Relaxed structures: Pm-3m MgAu(100) on P213 CoSi(100)

9 cells of MgAu(100) on 5 of CoSi(100), with [001] along [012]; the film is strained by +0.2% and +0.2% in the plane and −0.2% along its normal. The learned potential PET-MAD placed the film on the substrate, for up to three pairs of terminations. DFT then relaxed up to 6 Å on each side of the interface, with the rest of the substrate held and the rest of the film rigid, and the same atoms of each slab alone.

The interface (36 Au, 60 Co, 36 Mg and 60 Si atoms), relaxed in r2SCAN+rVV10:
192
Lattice="4.3759 8.7518 0 -8.7518 4.3759 0 0 0 38.4" pbc="T T F"
Si -1.705 2.561 6.727
Si -6.081 6.937 6.727
Si -1.705 6.937 6.727
Si 2.671 6.937 6.727
Si -1.705 11.313 6.727
Co 0.474 1.757 6.793
Co -3.902 6.132 6.793
Co 0.473 6.132 6.793
Co -3.902 10.508 6.793
Co 0.474 10.508 6.793
Si -3.958 3.941 7.37
Si 0.418 3.941 7.37
Si -3.958 8.317 7.37
Si 0.418 8.317 7.37
Si -3.958 12.693 7.37
Co -6.108 4.793 7.603
Co -1.732 4.793 7.603
Co -6.108 9.169 7.603
Co -1.732 9.169 7.603
Co 2.644 9.169 7.603
Si -0.408 1.772 8.869
Co -2.637 2.651 8.882
Si -4.784 6.148 8.869
Si -0.408 6.148 8.869
Co -7.013 7.027 8.882
Co -2.637 7.027 8.882
Co 1.739 7.027 8.882
Si -4.784 10.524 8.869
Si -0.408 10.524 8.869
Co -2.637 11.402 8.882
Si -6.983 4.781 9.684
Si -2.607 4.781 9.684
Si 1.769 4.781 9.684
Si -2.607 9.157 9.684
Si 1.769 9.157 9.684
Co -4.836 3.902 9.763
Co -0.46 3.902 9.763
Co -4.836 8.278 9.763
Co -0.46 8.278 9.763
Co 3.916 8.278 9.763
Co 0.455 1.722 11.015
Co -3.921 6.098 11.015
Co 0.455 6.098 11.015
Co -3.921 10.474 11.015
Co 0.455 10.474 11.015
Si -1.78 2.591 11.056
Si -6.156 6.967 11.056
Si -1.78 6.967 11.056
Si 2.596 6.967 11.056
Si -1.78 11.343 11.056
Si -3.966 3.966 11.87
Si 0.41 3.966 11.87
Co -6.108 4.832 11.916
Co -1.732 4.832 11.916
Si -3.966 8.342 11.87
Si 0.41 8.342 11.87
Co -6.108 9.207 11.916
Co -1.732 9.207 11.916
Co 2.644 9.207 11.916
Si -3.966 12.718 11.87
Si -0.41 1.778 13.238
Co -2.644 2.644 13.193
Si -4.786 6.154 13.238
Si -0.41 6.154 13.238
Co -7.019 7.019 13.193
Co -2.644 7.019 13.193
Co 1.732 7.019 13.193
Si -4.786 10.53 13.238
Si -0.41 10.53 13.238
Co -2.644 11.395 13.193
Si -2.602 9.153 14.045
Co -4.828 3.919 14.099
Co -0.46 3.916 14.104
Si -6.972 4.785 14.052
Si -2.6 4.783 14.053
Si 1.774 4.779 14.052
Co -4.837 8.291 14.101
Co -0.454 8.289 14.105
Co 3.922 8.296 14.101
Si 1.78 9.157 14.053
Co 0.463 1.724 15.384
Si -1.776 2.592 15.439
Co -3.918 6.088 15.386
Co 0.464 6.087 15.383
Si -6.146 6.97 15.448
Si -1.776 6.964 15.434
Si 2.61 6.977 15.434
Co -3.915 10.463 15.368
Co 0.465 10.461 15.375
Si -1.758 11.335 15.413
Si -3.967 12.72 16.236
Si 0.388 3.949 16.263
Si -3.978 3.954 16.25
Co -6.101 4.833 16.277
Co -1.748 4.822 16.29
Si -3.996 8.33 16.253
Si 0.409 8.342 16.254
Co -6.115 9.214 16.276
Co -1.746 9.195 16.251
Co 2.634 9.217 16.29
Co 1.737 7.019 17.544
Co -2.644 11.358 17.497
Co -2.678 2.615 17.564
Co -7.032 7.013 17.569
Co -2.696 6.989 17.559
Si -0.439 1.788 17.712
Si -0.428 6.133 17.671
Si -4.784 10.532 17.727
Si -4.845 6.144 17.81
Si -0.418 10.464 17.765
Si 1.651 4.849 18.341
Si -2.68 9.147 18.343
Co -4.869 3.895 18.405
Si -7.015 4.759 18.381
Si -2.706 4.806 18.404
Co -0.541 8.264 18.355
Co 3.933 8.342 18.372
Co -4.918 8.364 18.443
Co -0.52 3.947 18.472
Si 1.719 9.146 18.466
Mg -2.429 11.179 20.059
Mg -3.417 7.282 20.214
Mg -2.699 2.853 20.27
Mg 2.837 7.077 20.313
Mg 0.126 1.286 20.436
Mg -0.741 5.782 20.369
Mg -5.319 4.855 20.697
Mg -6.594 8.341 20.705
Mg -0.025 8.834 20.699
Au -4.253 9.587 21.493
Au -0.447 3.526 21.908
Au -3.039 5.102 22.031
Au 2.335 9.387 21.997
Au -0.424 11.128 22.058
Au 0.998 6.545 22.248
Au -3.35 12.387 22.226
Au -1.842 7.742 22.319
Au -6.639 6.374 22.387
Mg -4.252 7.263 23.492
Mg 3.241 7.125 23.605
Mg -2.59 10.108 23.613
Mg -2.616 2.866 23.665
Mg 1.71 4.33 23.731
Mg 0.033 1.334 23.781
Mg -5.495 4.35 23.778
Mg -1.071 5.647 23.808
Mg 0.261 8.754 23.753
Au -3.351 5.097 25.296
Au -6.338 6.496 25.324
Au 1.061 6.528 25.323
Au -2.003 7.9 25.277
Au -4.806 9.394 25.299
Au -0.463 10.898 25.312
Au -3.374 12.271 25.297
Au -0.459 3.519 25.377
Au 2.383 9.377 25.358
Mg 0.263 1.379 26.917
Mg -2.655 2.838 26.917
Mg -5.572 4.296 26.917
Mg 1.721 4.296 26.917
Mg -1.196 5.755 26.917
Mg -4.113 7.214 26.917
Mg 3.18 7.214 26.917
Mg 0.263 8.672 26.917
Mg -2.655 10.131 26.917
Au -0.466 3.568 28.517
Au -3.383 5.027 28.517
Au -6.3 6.486 28.517
Au 0.993 6.485 28.517
Au -1.925 7.944 28.517
Au -4.842 9.403 28.517
Au 2.451 9.403 28.517
Au -0.466 10.861 28.517
Au -3.383 12.32 28.517
Mg 0.261 1.377 30.222
Mg -2.656 2.836 30.222
Mg -5.574 4.294 30.222
Mg 1.72 4.294 30.222
Mg -1.198 5.753 30.222
Mg -4.115 7.212 30.222
Mg 3.178 7.212 30.222
Mg 0.261 8.67 30.222
Mg -2.656 10.129 30.222
Au -0.468 3.564 31.676
Au -3.386 5.022 31.676
Au -6.303 6.481 31.676
Au 0.99 6.481 31.676
Au -1.927 7.939 31.676
Au -4.844 9.398 31.676
Au 2.449 9.398 31.676
Au -0.468 10.857 31.676
Au -3.386 12.315 31.676

The strained slab of Pm-3m MgAu(100) alone (36 Au and 36 Mg atoms), relaxed in r2SCAN+rVV10:
72
Lattice="4.3759 8.7518 0 -8.7518 4.3759 0 0 0 25.6" pbc="T T F"
Mg 0.265 1.366 7.273
Mg -2.652 2.825 7.273
Mg -5.57 4.284 7.273
Mg 1.724 4.284 7.273
Mg -1.194 5.742 7.273
Mg -4.111 7.201 7.273
Mg 3.182 7.201 7.273
Mg 0.265 8.659 7.273
Mg -2.652 10.118 7.273
Au -0.464 3.554 8.72
Au -3.381 5.013 8.72
Au -6.299 6.471 8.72
Au 0.995 6.471 8.72
Au -1.923 7.93 8.72
Au -4.84 9.389 8.72
Au 2.453 9.389 8.72
Au -0.464 10.847 8.72
Au -3.381 12.306 8.72
Mg 0.265 1.366 10.388
Mg -2.652 2.825 10.388
Mg -5.569 4.283 10.388
Mg 1.724 4.283 10.388
Mg -1.193 5.742 10.388
Mg -4.111 7.201 10.388
Mg 3.183 7.201 10.388
Mg 0.265 8.659 10.388
Mg -2.652 10.118 10.388
Au -0.464 3.553 11.995
Au -3.381 5.012 11.995
Au -6.298 6.471 11.995
Au 0.995 6.471 11.995
Au -1.923 7.929 11.995
Au -4.84 9.388 11.995
Au 2.453 9.388 11.995
Au -0.464 10.847 11.995
Au -3.381 12.305 11.995
Mg 0.266 1.365 13.612
Mg -2.652 2.824 13.612
Mg -5.569 4.283 13.612
Mg 1.724 4.283 13.612
Mg -1.193 5.741 13.612
Mg -4.11 7.2 13.612
Mg 3.183 7.2 13.612
Mg 0.266 8.659 13.612
Mg -2.652 10.117 13.612
Au -0.463 3.554 15.211
Au -3.38 5.013 15.211
Au -6.297 6.472 15.211
Au 0.996 6.472 15.211
Au -1.921 7.93 15.211
Au -4.839 9.389 15.211
Au 2.454 9.389 15.211
Au -0.463 10.848 15.211
Au -3.38 12.306 15.211
Mg 0.264 1.363 16.916
Mg -2.653 2.822 16.916
Mg -5.571 4.281 16.916
Mg 1.723 4.281 16.916
Mg -1.195 5.739 16.916
Mg -4.112 7.198 16.916
Mg 3.181 7.198 16.916
Mg 0.264 8.656 16.916
Mg -2.653 10.115 16.916
Au -0.465 3.55 18.371
Au -3.383 5.008 18.371
Au -6.3 6.467 18.371
Au 0.993 6.467 18.371
Au -1.924 7.926 18.371
Au -4.841 9.384 18.371
Au 2.452 9.384 18.371
Au -0.465 10.843 18.371
Au -3.382 12.302 18.371

The strained slab of Pm-3m MgAu(100) alone (36 Au and 36 Mg atoms), relaxed in r2SCAN+rVV10:
72
Lattice="4.3759 8.7518 0 -8.7518 4.3759 0 0 0 25.6" pbc="T T F"
Au -0.921 4.492 7.24
Au -6.352 7.204 7.238
Au 1.808 9.958 7.239
Au -3.613 12.672 7.239
Au -3.64 5.841 7.271
Au 0.45 7.222 7.271
Au -2.27 8.582 7.295
Au -4.989 9.941 7.268
Au -0.9 11.323 7.272
Mg -0.083 2.017 8.331
Mg -3.037 3.496 8.648
Mg -5.877 4.917 8.649
Mg 1.396 4.97 8.614
Mg 2.82 7.817 8.612
Mg -1.563 6.448 8.922
Mg -4.402 7.867 8.92
Mg -0.14 9.296 8.923
Mg -2.978 10.715 8.922
Au -2.161 1.317 10.332
Au -0.77 4.097 10.33
Au -8.147 4.312 10.332
Au -6.755 7.093 10.333
Au -5.156 2.809 10.47
Au -3.76 5.603 10.471
Au 0.718 7.089 10.452
Au -5.258 10.074 10.454
Au -2.271 8.58 10.59
Mg -0.083 2.017 12.036
Mg -2.955 3.453 12.006
Mg 1.356 4.895 12.007
Mg -5.962 4.956 12.007
Mg -1.517 6.336 12.019
Mg -4.517 7.836 12.02
Mg 2.855 7.891 12.007
Mg -0.025 9.325 12.02
Mg -3.022 10.824 12.02
Au -2.271 1.287 13.643
Au -5.188 2.745 13.643
Au -8.105 4.204 13.643
Au -0.812 4.204 13.643
Au -3.729 5.663 13.643
Au -6.647 7.121 13.643
Au 0.647 7.121 13.643
Au -2.271 8.58 13.643
Au -5.188 10.039 13.643
Mg -0.083 2.017 15.239
Mg -3.001 3.476 15.239
Mg -5.918 4.934 15.239
Mg 1.375 4.934 15.239
Mg -1.542 6.393 15.239
Mg -4.459 7.852 15.239
Mg 2.834 7.852 15.239
Mg -0.083 9.31 15.239
Mg -3.001 10.769 15.239
Au -2.272 1.287 16.928
Au -5.189 2.745 16.928
Au -8.106 4.204 16.928
Au -0.813 4.204 16.928
Au -3.73 5.662 16.928
Au -6.648 7.121 16.928
Au 0.645 7.121 16.928
Au -2.272 8.58 16.928
Au -5.189 10.038 16.928
Mg -0.085 2.017 18.396
Mg -3.003 3.475 18.396
Mg -5.92 4.934 18.396
Mg 1.373 4.934 18.396
Mg -1.544 6.393 18.396
Mg -4.461 7.851 18.396
Mg 2.832 7.851 18.396
Mg -0.085 9.31 18.396
Mg -3.003 10.769 18.396
